Relaxed surfaces of Ta2O5 (Fm-3m)

Miller indices refer to the conventional cell with roughly a = 12.2 Å. A slab's termination, or an adsorbate's site, needn't be the most stable one. Unless it was free, the lattice is the bulk crystal's, which may come from another functional.

A (100) slab with H2O added as an adsorbate (H2O41Ta16), relaxed in r2SCAN with the first 40 atoms held:
59
Lattice="8.6014 0 0 0 8.6014 0 0 0 25.2429" pbc="T T F"
O 3.66 0.13 5.616
O 0.212 3.614 5.639
O 5.957 5.927 5.962
O 5.948 2.926 6.081
O 3 5.861 6.057
O 3.048 2.972 6.188
Ta 4.557 7.223 6.433
Ta 4.602 1.704 6.49
Ta 1.815 4.432 6.458
Ta 7.314 4.606 6.459
O 5.748 0.082 6.786
O 0.144 5.733 6.763
O 4.3 1.707 8.348
O 1.715 4.191 8.323
O 7.09 4.258 8.299
O 4.181 7.078 8.276
Ta 4.424 1.665 10.246
Ta 1.661 4.201 10.224
Ta 6.994 4.425 10.197
Ta 4.195 6.999 10.182
O 5.725 5.801 10.279
O 3.036 0.024 10.402
O 5.589 0.015 10.435
O 5.785 2.933 10.405
O 0.025 3.034 10.395
O 0.027 5.589 10.438
O 2.854 5.713 10.381
O 2.944 2.872 10.479
O 1.378 1.432 12.212
O 4.297 1.271 12.297
O 7.139 1.372 12.287
O 1.286 4.28 12.29
O 7.334 4.29 12.257
O 1.468 7.194 12.311
O 4.295 7.318 12.254
Ta 8.5 2.64 12.446
O 7.199 7.105 12.412
Ta 2.661 0.104 12.468
Ta 0.127 5.907 12.51
Ta 5.929 8.481 12.494
O 0.053 2.578 14.349
O 2.624 0.089 14.356
O 5.86 0.116 14.384
O 0.089 5.792 14.425
O 4.26 7.169 15.847
O 7.195 4.147 16.103
Ta 8.544 2.447 16.206
Ta 2.69 8.274 16.197
Ta 5.752 8.38 16.232
Ta 8.341 5.558 16.293
O 1.353 1.224 16.522
O 7.067 1.283 16.639
O 1.476 6.953 16.654
O 7.01 6.992 16.663
O 0.874 4.018 16.895
O 4.222 0.605 17.12
O 8.46 5.765 18.562
H 0.706 5.336 18.75
H 8.577 6.706 18.741
